Relaxed structures from a DFT study of C on O's site next to Mg on Hf's site in HfO2 (P21/c); at a 3-fold site of O

They can include metastable forms, forms that only their symmetry keeps from distorting, and reference structures, such as a clean host or a free molecule. Many lattices were held, and may come from another functional. Learned potentials proposed many of the starting structures, and made any amorphous part.

A supercell with the defect (1 C, 31 Hf, 1 Mg and 63 O atoms, charge +2), relaxed in r2SCAN:
96
Lattice="1.7293 0 -10.4475 9.3624 0 5.2101 -5.1136 -10.3633 0.0068" pbc="T T T"
C -1.157 -6.695 -9.617
O -1.287 -7.975 -9.385
Hf -2.553 -10.23 -8.828
O 4.384 -0.732 -8.741
O 1.159 -9.095 -7.889
O 1.003 -3.835 -7.933
O 1.383 -6.475 -7.76
O 1.564 -1.309 -7.732
O -1.744 -9.483 -7.041
O 3.297 -4.341 -7.024
Hf 5.019 -5.382 -6.791
Hf 5.12 -0.175 -6.775
Hf 0.035 -5.344 -6.648
Hf 2.176 -8.006 -6.324
Hf 2.21 -2.786 -6.299
Hf 7.284 -2.823 -6.338
O 3.893 -6.93 -6.061
O 3.917 -1.708 -6.072
O -1.207 -6.851 -6.033
O 5.68 -3.899 -5.351
O 0.608 -9.096 -5.326
O 5.908 -9.109 -5.29
O 0.648 -3.93 -5.298
O 6.125 -6.411 -5.173
O 1.125 -6.434 -5.099
O 1.11 -1.249 -5.105
O 6.229 -1.247 -5.131
O 8.051 -3.555 -4.473
O -2.177 -8.651 -4.433
O 2.937 -8.657 -4.432
O 2.929 -3.42 -4.405
Hf 9.725 -2.395 -4.154
Hf -0.459 -7.565 -4.131
Hf 4.621 -7.557 -4.138
Hf -0.443 -2.384 -4.131
Hf 4.638 -2.321 -4.149
Hf 6.726 -4.908 -3.755
Hf 1.753 -10.155 -3.699
Hf -3.355 -10.14 -3.696
Hf 1.789 -4.965 -3.677
O 3.502 -6.031 -3.43
O 8.585 -0.888 -3.413
O 3.478 -0.822 -3.409
O -1.727 -6.209 -3.229
O 0.193 -9.018 -2.725
O 5.279 -9.022 -2.718
O 0.182 -3.86 -2.693
O 5.272 -3.817 -2.72
O 0.684 -6.5 -2.531
O 5.802 -6.504 -2.531
O 0.709 -1.33 -2.485
O 5.799 -1.334 -2.51
O 7.66 -4.381 -1.949
O 2.495 -9.508 -1.802
O 2.498 -4.324 -1.778
O -2.572 -9.374 -1.728
Hf 4.228 -5.4 -1.509
Hf -0.828 -5.331 -1.532
Hf 4.259 -0.215 -1.509
Hf 9.308 -0.204 -1.52
Hf 1.316 -7.983 -1.103
Hf 6.441 -7.973 -1.094
Hf 1.349 -2.791 -1.061
Hf 6.462 -2.839 -1.108
O 3.061 -6.924 -0.835
O 8.175 -1.752 -0.812
O 3.06 -1.713 -0.813
O -2.332 -6.544 -0.374
O -0.19 -9.164 -0.119
O 4.865 -9.105 -0.105
O -0.248 -3.908 -0.092
O 4.881 -3.923 -0.109
O 0.245 -6.43 0.025
O 5.362 -6.437 0.097
O 0.215 -1.271 0.132
O 5.403 -1.308 0.098
O 7.268 -3.582 0.718
O 2.057 -8.637 0.816
O 2.047 -3.425 0.847
Mg -0.82 -7.759 1.148
Hf 3.762 -7.554 1.052
Hf 3.796 -2.375 1.073
Hf 0.924 -10.191 1.533
Hf 0.835 -4.976 1.499
Hf 6.015 -4.973 1.524
O 2.569 -6.044 1.774
O 7.741 -0.924 1.827
O 4.429 -9.034 2.503
O 4.432 -3.879 2.487
O 4.887 -6.527 2.695
O 4.909 -1.373 2.696
O 1.704 -9.498 3.439
O 6.79 -4.256 3.352
Hf 8.473 -0.259 3.707
Hf 5.467 -7.988 4.017
O 7.267 -1.728 4.421

A supercell with the defect (1 C, 31 Hf, 1 Mg and 63 O atoms, charge +2), relaxed in HSE06:
96
Lattice="1.7293 0 -10.4475 9.3624 0 5.2101 -5.1136 -10.3633 0.0068" pbc="T T T"
C -1.144 -6.659 -9.656
O -1.243 -7.925 -9.403
Hf -2.568 -10.255 -8.814
O 4.366 -0.759 -8.718
O 1.175 -9.108 -7.886
O 1.011 -3.84 -7.938
O 1.376 -6.474 -7.748
O 1.55 -1.311 -7.718
O -1.734 -9.467 -7.065
O 3.309 -4.322 -7.041
Hf 5.014 -5.387 -6.792
Hf 5.115 -0.176 -6.774
Hf 0.033 -5.344 -6.642
Hf 2.184 -8.013 -6.32
Hf 2.215 -2.791 -6.293
Hf 7.287 -2.823 -6.343
O 3.903 -1.69 -6.05
O 3.878 -6.913 -6.04
O -1.213 -6.842 -6.021
O 5.689 -3.898 -5.358
O 0.618 -9.094 -5.329
O 5.936 -9.115 -5.285
O 0.658 -3.93 -5.303
O 6.112 -6.414 -5.167
O 1.113 -6.435 -5.091
O 1.097 -1.252 -5.093
O 6.215 -1.246 -5.124
O 8.051 -3.559 -4.49
O -2.168 -8.665 -4.448
O 2.953 -8.679 -4.45
O 2.941 -3.439 -4.421
Hf 9.712 -2.402 -4.154
Hf -0.463 -7.566 -4.131
Hf 4.62 -7.556 -4.137
Hf -0.449 -2.386 -4.13
Hf 4.634 -2.319 -4.148
Hf 6.727 -4.905 -3.761
Hf 1.757 -10.155 -3.697
Hf -3.351 -10.141 -3.694
Hf 1.794 -4.968 -3.675
O 3.491 -6.052 -3.41
O 8.575 -0.905 -3.392
O 3.467 -0.837 -3.391
O -1.729 -6.21 -3.229
O 0.201 -9.018 -2.73
O 5.284 -9.028 -2.72
O 0.195 -3.862 -2.7
O 5.28 -3.817 -2.725
O 0.675 -6.497 -2.525
O 5.797 -6.503 -2.527
O 0.698 -1.33 -2.474
O 5.789 -1.33 -2.503
O 7.667 -4.375 -1.965
O 2.503 -9.491 -1.816
O 2.509 -4.311 -1.794
O -2.566 -9.364 -1.741
Hf 4.225 -5.403 -1.509
Hf -0.829 -5.324 -1.54
Hf 4.255 -0.216 -1.508
Hf 9.298 -0.203 -1.514
Hf 1.316 -7.982 -1.101
Hf 6.446 -7.975 -1.095
Hf 1.355 -2.794 -1.058
Hf 6.465 -2.841 -1.108
O 3.048 -6.908 -0.816
O 3.05 -1.699 -0.794
O 8.161 -1.737 -0.791
O -2.361 -6.508 -0.417
O -0.178 -9.17 -0.122
O 4.875 -9.104 -0.108
O -0.24 -3.909 -0.099
O 4.893 -3.925 -0.117
O 0.229 -6.431 0.027
O 5.352 -6.44 0.1
O 0.198 -1.282 0.142
O 5.393 -1.314 0.106
O 7.275 -3.594 0.7
O 2.066 -8.654 0.799
O 2.057 -3.446 0.828
Hf 3.756 -7.554 1.051
Hf 3.792 -2.378 1.074
Mg -0.812 -7.768 1.159
Hf 0.933 -10.195 1.534
Hf 0.835 -4.978 1.499
Hf 6.02 -4.972 1.521
O 2.553 -6.065 1.794
O 7.732 -0.943 1.847
O 4.441 -9.035 2.5
O 4.441 -3.885 2.48
O 4.875 -6.529 2.698
O 4.896 -1.375 2.702
O 6.805 -4.228 3.323
O 1.722 -9.482 3.421
Hf 8.47 -0.264 3.71
Hf 5.47 -7.99 4.012
O 7.253 -1.711 4.44

A supercell with the defect (1 C, 31 Hf, 1 Mg and 63 O atoms, charge +2), relaxed in PBEsol:
96
Lattice="1.7293 0 -10.4475 9.3624 0 5.2101 -5.1136 -10.3633 0.0068" pbc="T T T"
C -1.184 -6.702 -9.626
O -1.317 -7.99 -9.4
Hf -2.554 -10.224 -8.827
O 4.381 -0.734 -8.735
O 1.157 -9.095 -7.885
O 1.005 -3.832 -7.927
O 1.388 -6.472 -7.753
O 1.564 -1.307 -7.734
O -1.741 -9.483 -7.039
O 3.302 -4.338 -7.026
Hf 5.023 -5.385 -6.793
Hf 5.123 -0.181 -6.771
Hf 0.038 -5.346 -6.645
Hf 2.177 -8.009 -6.322
Hf 2.209 -2.79 -6.298
Hf 7.282 -2.828 -6.336
O 3.896 -6.929 -6.056
O 3.916 -1.708 -6.069
O -1.206 -6.852 -6.032
O 0.611 -9.097 -5.322
O 5.898 -9.113 -5.292
O 0.649 -3.93 -5.293
O 5.68 -3.9 -5.349
O 6.132 -6.412 -5.176
O 1.126 -6.432 -5.096
O 1.11 -1.248 -5.107
O 6.229 -1.246 -5.132
O 8.053 -3.553 -4.47
O 2.94 -8.655 -4.431
O -2.175 -8.648 -4.432
O 2.931 -3.42 -4.407
Hf 9.729 -2.389 -4.152
Hf -0.456 -7.559 -4.13
Hf 4.624 -7.553 -4.135
Hf -0.44 -2.377 -4.129
Hf 4.641 -2.317 -4.148
Hf 6.726 -4.905 -3.754
Hf -3.356 -10.135 -3.695
Hf 1.751 -10.149 -3.699
Hf 1.788 -4.96 -3.675
O 3.502 -6.029 -3.428
O 8.585 -0.885 -3.412
O 3.477 -0.822 -3.409
O -1.727 -6.203 -3.232
O 0.193 -9.017 -2.723
O 5.281 -9.02 -2.715
O 0.183 -3.858 -2.688
O 5.271 -3.815 -2.716
O 0.682 -6.5 -2.531
O 5.802 -6.503 -2.532
O 0.707 -1.332 -2.487
O 5.8 -1.334 -2.51
O 7.661 -4.381 -1.946
O 2.497 -9.507 -1.802
O 2.501 -4.323 -1.779
O -2.573 -9.379 -1.734
Hf 4.232 -5.403 -1.509
Hf -0.826 -5.332 -1.532
Hf 4.262 -0.221 -1.51
Hf 9.311 -0.207 -1.519
Hf 1.315 -7.986 -1.104
Hf 6.44 -7.977 -1.094
Hf 1.346 -2.796 -1.06
Hf 6.462 -2.844 -1.107
O 3.059 -6.924 -0.834
O 8.174 -1.751 -0.809
O 3.056 -1.711 -0.81
O -2.334 -6.549 -0.374
O -0.187 -9.167 -0.119
O 4.868 -9.104 -0.104
O -0.249 -3.906 -0.089
O 4.883 -3.923 -0.107
O 0.245 -6.423 0.023
O 5.363 -6.435 0.095
O 0.216 -1.27 0.131
O 5.402 -1.307 0.096
O 7.269 -3.576 0.722
O 2.057 -8.634 0.815
O 2.049 -3.426 0.845
Mg -0.828 -7.752 1.147
Hf 3.764 -7.549 1.051
Hf 3.797 -2.369 1.074
Hf 0.922 -10.185 1.533
Hf 0.834 -4.97 1.5
Hf 6.014 -4.967 1.524
O 2.567 -6.043 1.775
O 7.738 -0.922 1.828
O 4.425 -9.036 2.501
O 4.434 -3.878 2.488
O 4.887 -6.529 2.691
O 4.909 -1.374 2.696
O 1.704 -9.496 3.436
O 6.789 -4.26 3.356
Hf 8.472 -0.264 3.707
Hf 5.461 -7.997 4.014
O 7.265 -1.729 4.423

A supercell with the defect (1 C, 31 Hf, 1 Mg and 63 O atoms, charge +2), relaxed in RPBE:
96
Lattice="1.7293 0 -10.4475 9.3624 0 5.2101 -5.1136 -10.3633 0.0068" pbc="T T T"
C -1.18 -6.709 -9.56
Hf 0.375 -2.39 -9.367
O -1.323 -7.99 -9.304
Hf -2.536 -10.217 -8.838
O 1.14 -9.08 -7.893
O 0.989 -3.832 -7.93
O 1.386 -6.476 -7.783
O 1.584 -1.316 -7.749
O -1.763 -9.524 -7.003
O 3.268 -4.387 -6.986
Hf 5.023 -5.38 -6.793
Hf 5.127 -0.176 -6.778
Hf 0.036 -5.347 -6.66
Hf 2.172 -7.999 -6.333
Hf 2.208 -2.787 -6.304
Hf 7.283 -2.825 -6.335
O 3.927 -6.97 -6.102
O -1.194 -6.87 -6.056
O 3.946 -1.748 -6.115
O 0.599 -9.101 -5.325
O 5.895 -9.104 -5.288
O 0.636 -3.935 -5.293
O 5.666 -3.904 -5.343
O 6.148 -6.409 -5.181
O 1.143 -6.431 -5.113
O 1.13 -1.244 -5.119
O 6.248 -1.246 -5.141
O -2.189 -8.629 -4.413
O 2.914 -8.618 -4.402
O 8.047 -3.542 -4.448
O 2.907 -3.384 -4.375
Hf 4.642 -2.322 -4.152
Hf -0.453 -7.565 -4.136
Hf 4.625 -7.558 -4.14
Hf -0.434 -2.38 -4.133
Hf 1.753 -10.154 -3.703
Hf -3.355 -10.137 -3.697
Hf 1.788 -4.963 -3.681
Hf 6.726 -4.909 -3.747
O 3.528 -5.991 -3.469
O 8.608 -0.856 -3.45
O 3.499 -0.794 -3.44
O -1.726 -6.214 -3.229
O 0.184 -9.016 -2.723
O 5.272 -9.019 -2.716
O 0.166 -3.856 -2.686
O 5.257 -3.812 -2.71
O 0.697 -6.505 -2.543
O 5.81 -6.507 -2.534
O 0.727 -1.333 -2.496
O 5.818 -1.339 -2.521
O 7.647 -4.394 -1.928
O 2.477 -9.544 -1.771
O -2.574 -9.384 -1.704
O 2.476 -4.356 -1.746
Hf 4.232 -5.398 -1.509
Hf -0.825 -5.339 -1.528
Hf 4.267 -0.215 -1.513
Hf 9.319 -0.206 -1.526
Hf 1.32 -7.985 -1.108
Hf 6.439 -7.975 -1.097
Hf 1.346 -2.791 -1.062
Hf 6.463 -2.838 -1.107
O 3.088 -6.961 -0.872
O 8.201 -1.782 -0.845
O 3.079 -1.741 -0.846
O -2.297 -6.587 -0.312
O -0.204 -9.16 -0.12
O 4.853 -9.108 -0.099
O -0.257 -3.911 -0.085
O 4.868 -3.923 -0.099
O 0.27 -6.425 0.015
O 5.379 -6.432 0.091
O 0.235 -1.259 0.119
O 5.421 -1.302 0.087
O 7.261 -3.565 0.746
O 2.034 -8.6 0.848
O 2.024 -3.384 0.887
Mg -0.834 -7.749 1.126
Hf 3.767 -7.554 1.051
Hf 3.798 -2.371 1.071
Hf 0.917 -10.185 1.529
Hf 0.836 -4.978 1.497
Hf 6.013 -4.974 1.528
O 2.598 -6.003 1.736
O 2.688 -0.682 1.661
O 7.763 -0.888 1.791
O 4.417 -9.03 2.51
O 4.423 -3.873 2.495
O 4.903 -6.53 2.689
O 4.927 -1.375 2.685
O 6.771 -4.297 3.389
O 1.677 -9.53 3.471
Hf 8.476 -0.254 3.703
Hf 5.471 -7.984 4.024
O 7.292 -1.76 4.387
